Relaxed surfaces of La13Nd6O28 (R3m)

Miller indices refer to the conventional cell with roughly a = 3.9 Å, c = 175.3 Å. A slab's termination, or an adsorbate's site, needn't be the most stable one. Unless it was free, the lattice is the bulk crystal's, which may come from another functional.

A (01-15) slab (52 La, 24 Nd and 112 O atoms, net moment 1 μB), relaxed in r2SCAN with the first 90 atoms held:
188
Lattice="3.886 0 0 1.943 58.5838 0 0 0 30.6117" pbc="T T F"
Nd 1.943 38.435 12.114
O 3.886 3.745 12.159
Nd 1.943 16.609 12.269
La 3.886 29.129 12.346
O 1.943 40.819 12.344
La 3.886 7.373 12.508
O 1.943 20.279 12.622
O 3.886 55.254 12.605
O 3.886 9.809 12.742
O 3.886 32.865 12.706
Nd 1.943 44.496 12.697
La 1.943 22.748 12.859
La 3.886 35.332 12.943
O 1.943 46.88 12.927
O 3.886 58.252 12.893
La 3.886 13.436 13.091
O 1.943 26.466 13.217
O 3.886 15.872 13.325
O 3.886 38.948 13.291
Nd 1.943 50.558 13.28
O 1.943 5.744 13.478
La 3.886 41.394 13.526
O 1.943 52.941 13.51
O 1.943 30.558 13.611
La 3.886 19.498 13.674
O 3.886 21.958 13.91
O 3.886 45.01 13.874
La 1.943 56.651 13.866
O 1.943 11.807 14.061
La 3.886 47.455 14.109
O 3.886 1.771 14.223
O 1.943 36.733 14.205
La 3.886 25.685 14.269
Nd 3.886 4.161 14.453
O 3.886 28.294 14.52
O 3.886 51.073 14.457
O 1.943 17.869 14.644
La 3.886 53.521 14.692
O 3.886 7.833 14.806
O 1.943 42.794 14.788
La 3.886 31.976 14.874
Nd 3.886 10.224 15.036
O 3.886 34.435 15.111
O 1.943 24.049 15.239
La 1.943 0.984 15.274
O 3.886 13.895 15.389
O 1.943 48.856 15.371
O 1.943 3.423 15.509
Nd 3.886 38.112 15.464
Nd 3.886 16.287 15.619
La 1.943 28.806 15.696
O 3.886 40.496 15.694
La 1.943 7.051 15.858
O 3.886 19.957 15.972
Nd 3.886 44.174 16.047
O 1.943 54.932 15.955
O 1.943 9.487 16.092
O 1.943 32.543 16.056
La 3.886 22.426 16.209
O 1.943 57.93 16.243
La 1.943 35.01 16.293
O 3.886 46.558 16.277
La 1.943 13.113 16.441
O 3.886 26.144 16.567
O 1.943 38.626 16.641
Nd 3.886 50.236 16.63
O 1.943 15.55 16.675
O 3.886 5.422 16.828
La 1.943 41.071 16.876
O 3.886 52.619 16.86
La 1.943 19.176 17.024
O 3.886 30.236 16.961
O 1.943 44.688 17.224
La 3.886 56.329 17.216
O 1.943 21.636 17.26
O 3.886 11.485 17.411
La 1.943 47.133 17.459
O 1.943 1.448 17.573
La 1.943 25.363 17.619
O 3.886 36.411 17.555
Nd 1.943 3.839 17.803
O 1.943 50.75 17.807
O 1.943 27.972 17.87
O 3.886 17.547 17.994
La 1.943 53.199 18.042
O 3.886 42.472 18.138
O 1.943 7.51 18.156
La 1.943 31.654 18.224
Nd 1.943 9.902 18.386
O 1.943 34.113 18.46
O 3.886 29.982 7.85
La 3.886 32.328 8.365
O 3.886 34.835 8.379
O 3.886 14.63 8.761
O 3.886 19.306 8.942
La 1.943 29.17 8.941
Nd 3.886 38.988 8.936
O 3.886 41.304 9.008
Nd 3.886 16.952 9.065
O 1.943 49.482 9.119
O 1.943 24.566 9.219
O 1.943 32.972 9.272
Nd 3.886 44.758 9.284
La 1.943 35.452 9.413
La 3.886 23.353 9.598
La 1.943 13.703 9.729
Nd 3.886 50.761 9.837
O 1.943 16.456 9.947
O 1.943 39.369 9.907
O 3.886 27.306 9.952
O 3.886 46.724 9.953
O 3.886 52.945 9.962
O 1.943 44.348 10.146
O 1.943 55.608 10.073
La 1.943 19.726 10.283
La 1.943 41.811 10.287
O 1.943 22.022 10.418
O 3.886 31.078 10.402
La 3.886 56.934 10.396
O 1.943 58.217 10.363
O 3.886 37.324 10.613
O 1.943 2.343 10.684
O 3.886 5.848 10.66
La 1.943 47.988 10.725
O 3.886 12.225 10.815
La 1.943 26.241 10.823
Nd 1.943 4.583 11.051
La 1.943 53.664 11.066
O 1.943 28.875 11.159
O 1.943 51.169 11.182
O 1.943 8.315 11.509
O 3.886 18.113 11.461
La 3.886 1.482 11.631
La 1.943 32.199 11.59
O 1.943 34.835 11.624
O 3.886 43.083 11.609
Nd 1.943 10.465 11.729
O 3.886 24.255 11.79
O 1.943 14.294 11.948
O 3.886 49.067 12.108
La 3.886 0.664 18.554
O 3.886 23.774 18.573
O 1.943 13.352 18.735
O 3.886 3.099 18.924
Nd 1.943 37.789 18.936
O 3.886 48.416 18.876
O 3.886 54.773 18.884
Nd 1.943 15.714 19.024
O 1.943 40.285 18.984
La 3.886 28.923 19.111
La 3.886 6.704 19.156
O 3.886 32.248 19.317
Nd 1.943 43.565 19.338
O 1.943 19.82 19.411
O 3.886 9.116 19.458
La 1.943 22.014 19.565
O 3.886 57.617 19.602
La 3.886 34.609 19.694
La 3.886 12.684 19.785
O 3.886 45.157 19.789
O 1.943 29.756 19.896
O 3.886 14.94 19.962
O 3.886 38.484 20.038
Nd 1.943 49.909 19.965
O 1.943 25.433 20.169
La 1.943 55.998 20.239
O 1.943 5.151 20.332
La 3.886 18.412 20.277
O 1.943 35.88 20.334
La 3.886 40.672 20.337
O 3.886 51.085 20.566
O 1.943 11.079 20.684
O 1.943 17.361 20.71
O 1.943 53.552 20.674
La 3.886 24.614 20.837
O 3.886 0.978 20.922
O 3.886 22.372 20.963
O 1.943 42.16 20.994
La 3.886 46.895 20.991
Nd 3.886 3.439 21.178
O 1.943 48.008 21.253
O 3.886 7.181 21.51
Nd 3.886 9.582 21.669
La 3.886 53.003 21.694
La 1.943 0.365 21.931
O 1.943 2.594 22.149
La 1.943 6.572 22.508
O 1.943 8.784 22.739

A (0 1 -1 11) slab (52 La, 24 Nd and 112 O atoms), relaxed in r2SCAN with the first 69 atoms held:
188
Lattice="3.886 0 0 1.943 59.606 0 0 0 28.6979" pbc="T T F"
O 3.886 8.754 12.12
La 1.943 57.469 12.108
La 3.886 19.761 12.155
O 3.886 52.786 12.264
O 1.943 4.721 12.413
La 1.943 26.159 12.363
O 3.886 31.818 12.413
O 3.886 42.465 12.373
Nd 1.943 48.044 12.407
O 3.886 0.261 12.616
La 1.943 16.44 12.599
Nd 1.943 7.072 12.91
O 3.886 23.415 12.929
La 3.886 44.868 12.882
O 1.943 50.387 12.903
O 3.886 55.733 12.888
O 1.943 40.16 13.032
O 1.943 18.858 13.111
O 1.943 29.832 13.14
Nd 3.886 35.432 13.178
La 3.886 3.826 13.37
O 3.886 14.712 13.38
O 3.886 48.423 13.634
O 1.943 10.68 13.674
La 1.943 32.256 13.653
O 3.886 37.775 13.674
La 1.943 54.033 13.674
O 3.886 27.437 13.78
O 3.886 6.22 13.877
La 1.943 22.521 13.886
La 3.886 50.83 14.143
O 1.943 2.099 14.151
Nd 1.943 13.031 14.171
O 1.943 46.118 14.293
O 1.943 25.085 14.429
O 1.943 35.81 14.405
Nd 3.886 41.39 14.439
O 1.943 57.673 14.445
La 3.886 9.785 14.631
O 3.886 20.786 14.666
Nd 3.886 0.416 14.942
O 1.943 16.638 14.934
La 1.943 38.214 14.914
O 3.886 43.733 14.935
O 3.886 12.179 15.138
O 3.886 33.507 15.064
La 1.943 28.704 15.195
O 1.943 8.058 15.412
La 1.943 19.064 15.448
La 3.886 56.773 15.401
O 1.943 52.09 15.557
O 3.886 4.025 15.705
La 3.886 25.462 15.655
O 1.943 31.121 15.706
O 1.943 41.768 15.666
Nd 3.886 47.347 15.7
La 3.886 15.743 15.892
O 3.886 59.17 15.908
Nd 3.886 6.375 16.203
O 1.943 22.719 16.221
La 1.943 44.171 16.174
O 3.886 49.69 16.195
O 1.943 55.036 16.18
O 3.886 39.463 16.325
O 3.886 18.161 16.404
O 3.886 29.135 16.432
Nd 1.943 34.735 16.471
La 1.943 3.129 16.663
O 1.943 14.016 16.673
O 1.631 11.817 7.219
O 1.683 40.887 7.38
La 3.542 11.069 7.881
O 1.946 59.075 7.973
O 3.121 27.612 8.139
Nd 3.828 42.517 8.058
O 1.915 18.078 8.325
La 4.389 39.263 8.327
O 3.845 44.88 8.286
Nd 3.889 1.654 8.55
O 3.845 21.852 8.712
La 2.09 29.799 8.707
La 1.908 20.495 8.918
La 3.889 58.139 8.86
La 1.154 26.576 9.05
O 2.049 32.154 9.014
O 3.911 5.545 9.124
O 2.026 9.27 9.134
O 3.995 34.975 9.104
La 3.859 17.25 9.214
O 1.889 43.087 9.161
O 1.946 0.952 9.346
Nd 3.881 48.672 9.257
La 1.903 45.374 9.446
O 2.194 38.402 9.504
O 3.882 50.864 9.584
O 3.975 30.319 9.734
Nd 3.912 7.84 9.778
O 3.857 19.4 9.918
O 1.849 24.481 9.88
Nd 2.051 35.848 9.95
O 3.923 40.911 9.911
O 1.943 56.521 9.86
La 1.967 4.698 10.019
La 3.988 32.752 10.072
O 1.942 53.698 10.145
O 3.825 11.623 10.189
O 1.938 15.236 10.338
O 1.939 48.961 10.271
La 3.785 23.303 10.48
La 3.885 54.753 10.48
O 1.865 28.333 10.636
O 3.887 2.665 10.725
O 1.975 6.878 10.661
La 1.939 51.452 10.742
O 3.886 46.923 10.93
Nd 3.872 13.901 10.975
O 3.884 26.159 11.12
O 3.886 58.412 11.145
O 4.005 36.802 11.223
Nd 1.933 42.044 11.21
La 1.895 10.645 11.268
O 1.937 21.408 11.409
O 3.885 17.244 11.636
O 1.942 44.466 11.598
Nd 1.943 1.137 11.723
La 3.797 38.882 11.704
O 2.009 34.377 11.782
O 1.92 12.87 11.918
La 3.883 29.297 11.876
La 3.879 31.59 16.832
O 2.081 36.905 16.84
La 3.91 53.469 16.822
O 3.94 9.985 16.94
O 1.95 47.849 16.898
La 3.884 21.941 17.138
O 1.936 26.643 17.138
O 1.944 5.584 17.153
O 3.882 1.414 17.414
La 1.942 50.101 17.431
Nd 3.978 12.237 17.454
O 3.923 45.615 17.592
O 3.875 24.157 17.662
O 3.786 33.851 17.716
O 3.886 56.7 17.708
La 1.964 8.95 17.887
Nd 2.055 40.823 17.872
O 3.842 15.948 18.205
O 1.936 20.141 18.245
O 2.02 43.264 18.185
O 3.901 7.517 18.438
La 4.058 37.733 18.355
O 3.878 51.671 18.426
Nd 3.882 59.382 18.351
O 2.055 11.375 18.504
La 3.809 28.167 18.664
La 3.856 18.148 18.757
La 1.941 56.183 18.781
O 1.932 3.477 18.892
La 1.916 25.08 18.891
O 2.072 38.8 18.921
Nd 1.987 46.499 18.906
O 3.983 41.371 19.031
La 1.902 14.968 19.141
O 1.939 58.282 19.105
O 3.782 30.967 19.201
O 1.671 35.647 19.384
Nd 1.928 5.632 19.494
O 3.937 54.224 19.508
La 3.952 43.517 19.613
O 3.921 47.923 19.611
O 1.909 17.394 19.747
O 3.855 26.088 19.665
O 3.77 13.554 19.755
O 1.861 28.771 19.753
La 2.02 52.809 19.801
O 3.877 21.894 19.869
Nd 3.683 34.385 19.895
La 3.878 2.476 19.977
O 1.936 1.12 20.147
O 1.96 50.428 20.228
La 1.932 20.9 20.295
O 3.874 4.86 20.435
O 1.999 44.865 20.364
La 1.843 30.942 20.481
Nd 2.448 11.653 20.733
O 1.713 33.088 20.76
La 3.906 49.522 20.946
O 0.453 10.701 21.143
